Relaxed structures from a DFT study of interstitial O at the 90° Shockley partial in Si (Fd-3m)

They can include metastable forms and reference structures, such as a clean host or a free molecule. Learned potentials proposed many of the starting structures, and made any amorphous part.

The defect in the dipole's cell (OSi576), relaxed in r2SCAN:
577
Lattice="18.8433 -18.9121 -0.0004 21.0148 18.9121 -0.0003 0 0 15.3992" pbc="T T T"
Si 23.082 -12.99 0.045
Si 18.668 -12.201 0.042
Si 25.254 -12.157 0.036
Si 11.929 -9.85 0.037
Si 18.638 -9.841 -0.001
Si 14.168 -9.048 0.002
Si 26.255 9.059 0.008
Si 21.785 9.854 0
Si 28.494 9.86 0.039
Si 15.173 12.161 0.031
Si 21.754 12.214 0.041
Si 17.344 13 0.041
Si 21.004 -16.149 0.105
Si 16.547 -15.349 0.096
Si 16.453 -12.989 0.052
Si 7.475 -6.653 0.056
Si 9.706 -5.786 0.05
Si 9.696 -3.37 0.07
Si 31.833 -2.946 0.087
Si 5.067 -2.745 0.112
Si 35.348 2.756 0.112
Si 8.645 2.898 0.129
Si 30.724 3.37 0.068
Si 4.338 3.57 0.103
Si 30.716 5.79 0.05
Si 32.946 6.662 0.055
Si 23.968 13.003 0.052
Si 17.246 15.352 0.095
Si 23.87 15.362 0.095
Si 19.42 16.163 0.101
Si 37.94 -0.392 0.192
Si 2.479 0.406 0.196
Si 35.679 0.398 0.249
Si 4.737 -0.39 0.263
Si 31.452 -0.664 0.405
Si 9.089 0.62 0.534
Si 29.196 -0.711 1.113
Si 11.359 0.628 1.423
Si 15.745 -0.396 1.689
Si 24.697 0.41 1.695
Si 26.376 -5.91 1.84
Si 26.451 -3.567 1.795
Si 13.15 -3.473 1.824
Si 19.906 -3.54 1.825
Si 28.678 -2.906 1.765
Si 15.451 -2.741 1.818
Si 22.144 -2.734 1.814
Si 22.43 -0.385 1.753
Si 18.008 0.394 1.752
Si 18.286 2.743 1.815
Si 24.975 2.756 1.83
Si 11.775 2.91 1.783
Si 13.99 3.594 1.801
Si 20.521 3.551 1.829
Si 14.053 5.932 1.84
Si 15.292 -9.84 1.932
Si 21.949 -9.84 1.917
Si 28.52 -9.798 1.862
Si 17.525 -9.055 1.918
Si 24.145 -9.032 1.905
Si 30.738 -6.789 1.854
Si 17.561 -6.691 1.875
Si 24.17 -6.686 1.863
Si 13.085 -5.853 1.88
Si 19.795 -5.899 1.865
Si 27.277 3.472 1.854
Si 20.631 5.91 1.868
Si 27.34 5.857 1.889
Si 16.259 6.7 1.864
Si 22.863 6.704 1.88
Si 9.685 6.798 1.858
Si 16.283 9.043 1.904
Si 22.898 9.067 1.92
Si 11.903 9.807 1.861
Si 18.478 9.853 1.917
Si 25.129 9.853 1.935
Si 17.691 -16.14 2.027
Si 19.889 -15.347 2.021
Si 13.083 -13.021 1.987
Si 19.785 -12.991 1.973
Si 15.312 -12.212 1.971
Si 21.983 -12.195 1.964
Si 10.814 -9.024 1.962
Si 10.828 -6.619 1.963
Si 32.92 -5.995 1.964
Si 6.318 -5.883 1.986
Si 32.869 -3.667 2.035
Si 6.245 -3.511 2.023
Si 34.99 -2.761 2.029
Si 8.466 -2.647 2.031
Si 31.928 2.647 2.036
Si 5.436 2.77 2.039
Si 34.157 3.516 2.024
Si 7.565 3.661 2.041
Si 7.506 5.993 1.967
Si 29.596 6.627 1.965
Si 29.609 9.034 1.963
Si 18.442 12.208 1.96
Si 25.106 12.223 1.971
Si 20.639 13.005 1.971
Si 20.535 15.361 2.018
Si 22.731 16.155 2.027
Si 1.408 -0.397 2.113
Si 39.013 0.411 2.109
Si 34.595 -0.416 2.193
Si 5.804 0.423 2.212
O 28.919 0.345 2.344
Si 32.301 0.3 2.349
Si 8.084 -0.31 2.393
Si 12.374 -0.304 3.418
Si 25.731 -0.38 3.628
Si 14.668 0.404 3.589
Si 29.657 -3.741 3.733
Si 16.555 -3.538 3.748
Si 23.212 -3.526 3.743
Si 18.817 -2.75 3.745
Si 25.436 -2.732 3.721
Si 12.026 -2.645 3.74
Si 19.087 -0.399 3.681
Si 21.344 0.41 3.683
Si 27.961 0.476 3.687
Si 14.997 2.747 3.717
Si 17.22 3.537 3.743
Si 10.772 3.757 3.734
Si 18.638 -9.841 3.848
Si 25.226 -9.822 3.835
Si 20.853 -9.047 3.837
Si 27.422 -9.046 3.788
Si 14.2 -6.665 3.81
Si 20.887 -6.688 3.795
Si 27.426 -6.725 3.768
Si 29.644 -6.048 3.767
Si 16.454 -5.901 3.795
Si 23.102 -5.883 3.784
Si 21.608 2.762 3.751
Si 23.867 3.555 3.759
Si 17.325 5.894 3.784
Si 23.97 5.917 3.801
Si 10.779 6.062 3.771
Si 12.998 6.738 3.769
Si 19.538 6.7 3.796
Si 26.224 6.684 3.817
Si 13.002 9.057 3.787
Si 19.572 9.058 3.836
Si 15.201 9.828 3.834
Si 21.786 9.854 3.849
Si 16.547 -15.349 3.943
Si 16.452 -12.989 3.9
Si 23.082 -12.99 3.895
Si 18.668 -12.201 3.891
Si 25.254 -12.156 3.885
Si 11.93 -9.844 3.887
Si 14.169 -9.045 3.852
Si 7.476 -6.652 3.905
Si 9.706 -5.785 3.9
Si 9.697 -3.369 3.919
Si 28.341 2.785 3.869
Si 30.71 3.393 3.939
Si 30.717 5.805 3.907
Si 32.947 6.67 3.907
Si 26.254 9.064 3.854
Si 28.495 9.861 3.887
Si 15.173 12.16 3.883
Si 21.754 12.214 3.89
Si 17.343 13.001 3.89
Si 23.969 13.003 3.901
Si 17.244 15.354 3.945
Si 23.871 15.362 3.944
Si 21.004 -16.15 3.954
Si 31.782 -2.885 3.968
Si 5.067 -2.745 3.961
Si 37.936 -0.392 4.035
Si 2.479 0.405 4.044
Si 35.349 2.757 3.956
Si 8.646 2.898 3.978
Si 4.338 3.57 3.953
Si 19.419 16.163 3.95
Si 4.737 -0.39 4.112
Si 35.674 0.4 4.091
Si 31.308 -0.611 4.355
Si 9.09 0.62 4.383
Si 11.36 0.628 5.272
Si 29.058 -0.631 5.359
Si 15.745 -0.396 5.538
Si 28.64 -2.913 5.639
Si 22.401 -0.379 5.615
Si 18.008 0.394 5.6
Si 24.653 0.422 5.566
Si 11.775 2.909 5.632
Si 13.99 3.594 5.65
Si 28.52 -9.797 5.711
Si 30.74 -6.789 5.702
Si 17.561 -6.69 5.725
Si 24.163 -6.695 5.714
Si 13.087 -5.851 5.73
Si 19.794 -5.898 5.715
Si 26.368 -5.928 5.691
Si 26.427 -3.591 5.655
Si 13.151 -3.471 5.673
Si 19.904 -3.539 5.675
Si 15.452 -2.741 5.667
Si 22.141 -2.731 5.664
Si 18.285 2.743 5.664
Si 24.953 2.772 5.693
Si 20.52 3.552 5.679
Si 14.053 5.932 5.689
Si 20.63 5.911 5.717
Si 16.26 6.699 5.713
Si 22.862 6.706 5.731
Si 9.685 6.799 5.707
Si 11.905 9.806 5.709
Si 13.089 -13.014 5.836
Si 19.784 -12.993 5.822
Si 15.317 -12.207 5.82
Si 21.981 -12.198 5.813
Si 15.294 -9.836 5.781
Si 21.946 -9.844 5.767
Si 17.526 -9.053 5.768
Si 10.815 -9.018 5.814
Si 24.141 -9.038 5.755
Si 10.829 -6.615 5.813
Si 32.919 -5.985 5.809
Si 6.319 -5.883 5.835
Si 27.226 3.576 5.764
Si 27.319 5.93 5.773
Si 7.507 5.993 5.816
Si 29.595 6.644 5.822
Si 16.284 9.042 5.753
Si 29.61 9.045 5.817
Si 22.898 9.068 5.77
Si 18.478 9.853 5.765
Si 25.129 9.854 5.785
Si 18.443 12.208 5.808
Si 25.107 12.224 5.82
Si 20.64 13.005 5.82
Si 17.69 -16.141 5.874
Si 19.888 -15.348 5.87
Si 32.861 -3.653 5.879
Si 6.246 -3.511 5.872
Si 34.988 -2.758 5.879
Si 8.467 -2.647 5.88
Si 31.953 2.665 5.884
Si 5.437 2.77 5.888
Si 34.176 3.525 5.872
Si 7.566 3.662 5.89
Si 20.536 15.361 5.867
Si 22.732 16.155 5.876
Si 1.406 -0.397 5.96
Si 34.613 -0.411 6.044
Si 39.01 0.411 5.954
Si 5.806 0.424 6.06
Si 8.085 -0.31 6.242
Si 32.329 0.32 6.208
Si 12.374 -0.304 7.267
Si 28.034 0.325 7.306
Si 14.668 0.404 7.438
Si 19.075 -0.398 7.537
Si 25.742 -0.391 7.453
Si 21.325 0.414 7.542
Si 27.422 -9.051 7.639
Si 20.885 -6.689 7.645
Si 27.426 -6.731 7.619
Si 29.647 -6.062 7.619
Si 16.454 -5.901 7.645
Si 23.1 -5.885 7.634
Si 29.654 -3.76 7.581
Si 16.553 -3.538 7.599
Si 23.202 -3.528 7.594
Si 18.815 -2.75 7.596
Si 25.423 -2.737 7.571
Si 12.026 -2.645 7.59
Si 14.997 2.747 7.567
Si 28.39 2.671 7.619
Si 21.597 2.765 7.607
Si 17.219 3.536 7.592
Si 23.853 3.561 7.619
Si 10.772 3.757 7.583
Si 17.325 5.891 7.632
Si 10.779 6.062 7.62
Si 12.999 6.736 7.618
Si 19.538 6.699 7.646
Si 13.004 9.056 7.635
Si 23.081 -12.991 7.744
Si 18.67 -12.2 7.741
Si 25.254 -12.158 7.735
Si 11.93 -9.845 7.737
Si 18.638 -9.84 7.698
Si 25.225 -9.825 7.685
Si 14.169 -9.046 7.702
Si 20.853 -9.047 7.687
Si 14.199 -6.665 7.66
Si 23.963 5.925 7.657
Si 26.209 6.718 7.693
Si 19.573 9.058 7.685
Si 26.247 9.087 7.719
Si 15.201 9.83 7.681
Si 21.786 9.854 7.7
Si 28.494 9.867 7.741
Si 15.173 12.164 7.727
Si 21.756 12.214 7.739
Si 17.344 13.001 7.739
Si 21.005 -16.15 7.802
Si 16.553 -15.347 7.793
Si 16.455 -12.987 7.75
Si 7.476 -6.648 7.757
Si 9.707 -5.783 7.751
Si 9.697 -3.367 7.77
Si 31.778 -2.89 7.814
Si 5.069 -2.745 7.81
Si 35.357 2.759 7.807
Si 8.645 2.897 7.828
Si 30.725 3.387 7.775
Si 4.338 3.569 7.802
Si 30.717 5.804 7.755
Si 32.948 6.668 7.755
Si 23.97 13.003 7.751
Si 17.246 15.354 7.792
Si 23.873 15.362 7.792
Si 19.421 16.163 7.799
Si 37.944 -0.392 7.886
Si 2.482 0.405 7.89
Si 35.686 0.402 7.944
Si 4.739 -0.39 7.96
Si 31.334 -0.609 8.204
Si 9.089 0.619 8.233
Si 29.071 -0.618 9.123
Si 11.359 0.628 9.123
Si 15.74 -0.396 9.39
Si 24.665 0.411 9.398
Si 26.372 -5.923 9.539
Si 26.436 -3.584 9.5
Si 13.149 -3.472 9.524
Si 19.901 -3.54 9.526
Si 28.653 -2.902 9.476
Si 15.45 -2.741 9.518
Si 22.136 -2.733 9.516
Si 22.406 -0.383 9.455
Si 18 0.395 9.454
Si 18.28 2.744 9.517
Si 24.968 2.756 9.529
Si 11.774 2.909 9.482
Si 27.269 3.493 9.549
Si 13.99 3.593 9.5
Si 20.513 3.554 9.534
Si 14.053 5.93 9.538
Si 15.294 -9.837 9.631
Si 21.947 -9.842 9.617
Si 28.521 -9.8 9.561
Si 17.526 -9.053 9.618
Si 24.143 -9.036 9.605
Si 30.744 -6.798 9.552
Si 17.56 -6.691 9.575
Si 24.166 -6.692 9.563
Si 13.086 -5.853 9.58
Si 19.793 -5.899 9.566
Si 20.626 5.913 9.57
Si 27.334 5.875 9.594
Si 16.26 6.697 9.561
Si 22.857 6.709 9.585
Si 9.685 6.796 9.557
Si 16.285 9.039 9.598
Si 22.895 9.071 9.623
Si 11.907 9.8 9.559
Si 18.479 9.852 9.614
Si 25.123 9.865 9.646
Si 17.695 -16.14 9.725
Si 19.891 -15.347 9.72
Si 13.091 -13.014 9.685
Si 19.786 -12.991 9.672
Si 15.318 -12.207 9.67
Si 21.983 -12.197 9.663
Si 10.814 -9.022 9.663
Si 10.828 -6.617 9.663
Si 32.922 -5.989 9.656
Si 6.318 -5.881 9.688
Si 32.865 -3.657 9.722
Si 6.245 -3.509 9.724
Si 34.993 -2.761 9.726
Si 8.466 -2.646 9.731
Si 31.959 2.66 9.73
Si 5.435 2.77 9.738
Si 34.18 3.525 9.72
Si 7.564 3.66 9.74
Si 7.506 5.992 9.666
Si 29.595 6.635 9.668
Si 29.609 9.039 9.665
Si 18.446 12.206 9.656
Si 25.103 12.232 9.677
Si 20.642 13.004 9.669
Si 20.541 15.36 9.713
Si 22.735 16.155 9.724
Si 1.415 -0.397 9.808
Si 39.024 0.413 9.8
Si 34.628 -0.413 9.893
Si 5.803 0.423 9.911
Si 8.084 -0.309 10.093
Si 32.347 0.318 10.059
Si 12.373 -0.304 11.119
Si 28.042 0.319 11.081
Si 25.75 -0.393 11.291
Si 14.666 0.405 11.291
Si 29.662 -3.759 11.419
Si 16.552 -3.539 11.449
Si 23.206 -3.528 11.442
Si 18.814 -2.75 11.447
Si 25.429 -2.737 11.417
Si 12.025 -2.646 11.441
Si 19.078 -0.399 11.384
Si 21.331 0.411 11.386
Si 14.995 2.748 11.419
Si 17.217 3.538 11.445
Si 10.771 3.757 11.434
Si 18.639 -9.84 11.548
Si 25.226 -9.825 11.534
Si 27.423 -9.051 11.488
Si 20.854 -9.047 11.537
Si 14.198 -6.666 11.51
Si 20.886 -6.688 11.495
Si 27.428 -6.731 11.467
Si 29.65 -6.063 11.463
Si 16.453 -5.901 11.495
Si 23.101 -5.885 11.483
Si 28.397 2.656 11.456
Si 21.606 2.762 11.451
Si 23.867 3.552 11.459
Si 17.323 5.894 11.485
Si 23.968 5.915 11.502
Si 10.778 6.061 11.471
Si 12.999 6.733 11.468
Si 19.536 6.701 11.499
Si 26.223 6.681 11.523
Si 13.005 9.052 11.486
Si 19.57 9.059 11.537
Si 15.204 9.821 11.527
Si 16.556 -15.346 11.643
Si 16.456 -12.986 11.6
Si 23.081 -12.991 11.595
Si 18.671 -12.2 11.591
Si 25.254 -12.158 11.585
Si 11.929 -9.847 11.586
Si 14.169 -9.047 11.552
Si 7.475 -6.652 11.606
Si 9.706 -5.785 11.6
Si 9.696 -3.369 11.62
Si 30.729 3.38 11.62
Si 30.718 5.797 11.602
Si 32.949 6.666 11.605
Si 26.254 9.063 11.559
Si 21.784 9.855 11.552
Si 28.493 9.862 11.59
Si 15.18 12.152 11.568
Si 21.753 12.215 11.591
Si 17.349 12.996 11.586
Si 23.967 13.007 11.606
Si 17.257 15.349 11.635
Si 23.87 15.365 11.646
Si 19.429 16.162 11.644
Si 21.004 -16.15 11.654
Si 31.79 -2.901 11.66
Si 5.067 -2.745 11.662
Si 37.961 -0.392 11.729
Si 2.478 0.405 11.744
Si 35.361 2.76 11.655
Si 8.645 2.897 11.678
Si 4.337 3.569 11.653
Si 4.736 -0.389 11.813
Si 35.713 0.406 11.781
Si 31.352 -0.619 12.039
Si 9.088 0.62 12.084
Si 29.074 -0.633 12.89
Si 11.358 0.628 12.973
Si 15.744 -0.396 13.24
Si 24.67 0.409 13.241
Si 26.443 -3.585 13.346
Si 28.663 -2.907 13.315
Si 22.411 -0.384 13.301
Si 18.007 0.394 13.304
Si 11.774 2.909 13.333
Si 28.52 -9.798 13.411
Si 30.745 -6.798 13.398
Si 17.561 -6.691 13.425
Si 24.167 -6.692 13.412
Si 13.085 -5.854 13.43
Si 19.794 -5.899 13.415
Si 26.374 -5.924 13.387
Si 13.149 -3.473 13.374
Si 19.903 -3.54 13.375
Si 15.45 -2.742 13.368
Si 22.139 -2.734 13.363
Si 18.285 2.743 13.366
Si 24.973 2.753 13.376
Si 27.277 3.479 13.397
Si 13.989 3.594 13.352
Si 20.521 3.551 13.381
Si 14.052 5.932 13.391
Si 20.63 5.91 13.418
Si 27.338 5.862 13.441
Si 16.258 6.7 13.414
Si 22.863 6.703 13.431
Si 9.685 6.798 13.408
Si 11.906 9.8 13.408
Si 13.092 -13.015 13.534
Si 19.784 -12.992 13.523
Si 15.318 -12.207 13.52
Si 21.982 -12.197 13.513
Si 15.295 -9.837 13.481
Si 21.947 -9.843 13.467
Si 17.526 -9.053 13.468
Si 10.814 -9.024 13.513
Si 24.144 -9.036 13.455
Si 10.827 -6.619 13.513
Si 32.932 -6.01 13.496
Si 6.318 -5.883 13.536
Si 7.506 5.992 13.517
Si 29.595 6.629 13.516
Si 16.283 9.043 13.453
Si 29.609 9.035 13.514
Si 22.897 9.067 13.471
Si 18.477 9.853 13.467
Si 25.129 9.851 13.488
Si 18.443 12.207 13.509
Si 25.106 12.222 13.523
Si 20.639 13.006 13.521
Si 17.69 -16.141 13.578
Si 19.888 -15.348 13.572
Si 32.894 -3.687 13.551
Si 6.245 -3.511 13.573
Si 35.008 -2.767 13.567
Si 8.466 -2.647 13.581
Si 31.964 2.658 13.576
Si 5.436 2.77 13.588
Si 34.182 3.525 13.569
Si 7.565 3.661 13.591
Si 20.535 15.361 13.568
Si 22.731 16.157 13.578
Si 1.407 -0.396 13.664
Si 34.659 -0.415 13.719
Si 39.013 0.411 13.659
Si 5.803 0.424 13.762
Si 8.084 -0.31 13.943
Si 32.398 0.32 13.865
Si 28.038 0.305 14.826
Si 12.373 -0.304 14.968
Si 25.756 -0.398 15.13
Si 14.668 0.404 15.139
Si 19.087 -0.399 15.235
Si 21.344 0.409 15.237
Si 27.423 -9.048 15.339
Si 20.887 -6.689 15.344
Si 27.427 -6.727 15.318
Si 29.649 -6.063 15.308
Si 16.453 -5.902 15.345
Si 23.102 -5.885 15.332
Si 29.682 -3.76 15.26
Si 16.554 -3.539 15.299
Si 23.208 -3.529 15.29
Si 18.817 -2.75 15.296
Si 25.431 -2.739 15.261
Si 12.025 -2.646 15.291
Si 28.401 2.63 15.31
Si 14.997 2.747 15.268
Si 21.61 2.761 15.301
Si 17.219 3.538 15.293
Si 23.872 3.55 15.308
Si 10.771 3.757 15.284
Si 17.324 5.894 15.334
Si 10.778 6.062 15.321
Si 12.998 6.738 15.32
Si 19.538 6.7 15.347
Si 13.002 9.057 15.338
Si 25.226 -9.823 15.385
Si 20.853 -9.047 15.386
Si 14.198 -6.667 15.359
Si 23.971 5.913 15.351
Si 26.226 6.677 15.37
Si 19.571 9.058 15.387
Si 15.2 9.829 15.383
